Crystal record: Mo11Cr (Cmmm)

Mo11Cr was built from V11Cr (Cmmm; itself a constructed crystal) by replacing V by Mo.

How was it computed?
VASP relaxed the cell in r2SCAN, with PBE PAW potentials (Cr, Mo_sv), a 500 eV cutoff, Gaussian smearing of 0.1 eV. A copy was also relaxed with PBEsol (VASP) and the machine-learned potential PET-OMat-S.

Computing times, on virtual CPUs of a shared Intel Xeon server
Method | k-points | One run
r2SCAN (VASP) | 8×8×5 | 6.5 min on 16 CPUs
PBEsol (VASP) | 8×8×5 | 2.5 min on 12 CPUs
PET-OMat-S | n/a | under 1 s on 1 CPU
One run is the wall time to compute the 12-atom cell from scratch, at fixed geometry with those k-points, plus any analysis of its bands, orbitals and charges, which differs between methods.

The properties listed below are for a state with no moment on Cr. The density of states is a broadened average over interpolated bands, and can be 20% or more from the value at the Fermi level itself.

What does the calculation predict?
Method | Formation energy (eV/atom) | Volume per atom (Å³) | Bulk modulus (GPa) | Density of states within 0.4 eV of E_F (states/eV per atom)
r2SCAN | 0.051 | 15.37 | n/a | 0.63
PBEsol | 0.024 | 15.04 | n/a | 0.68
PET-OMat-S | 0.026 | 15.47 | 244 | n/a

It has no band gap in r2SCAN, and the states at the Fermi level are mainly Mo d.

What is known of its stability?
At 0 K, PET-OMat-S finds no imaginary vibration in a supercell of 24 atoms. In r2SCAN it is unstable against its elements.

Where are the atoms?
{"space_group": "Cmmm (No. 65)", "abc_angstrom": [4.431, 13.28, 6.269], "angles": [90, 90, 90], "sites": [["Mo", "2a", 0, 0, 0], ["Mo", "4i", 0, 0.3338, 0], ["Mo", "4j", 0, 0.3345, 0.5], ["Mo", "4l", 0, 0.5, 0.2539], ["Mo", "8n", 0, 0.1649, 0.2522], ["Cr", "2d", 0, 0, 0.5]]}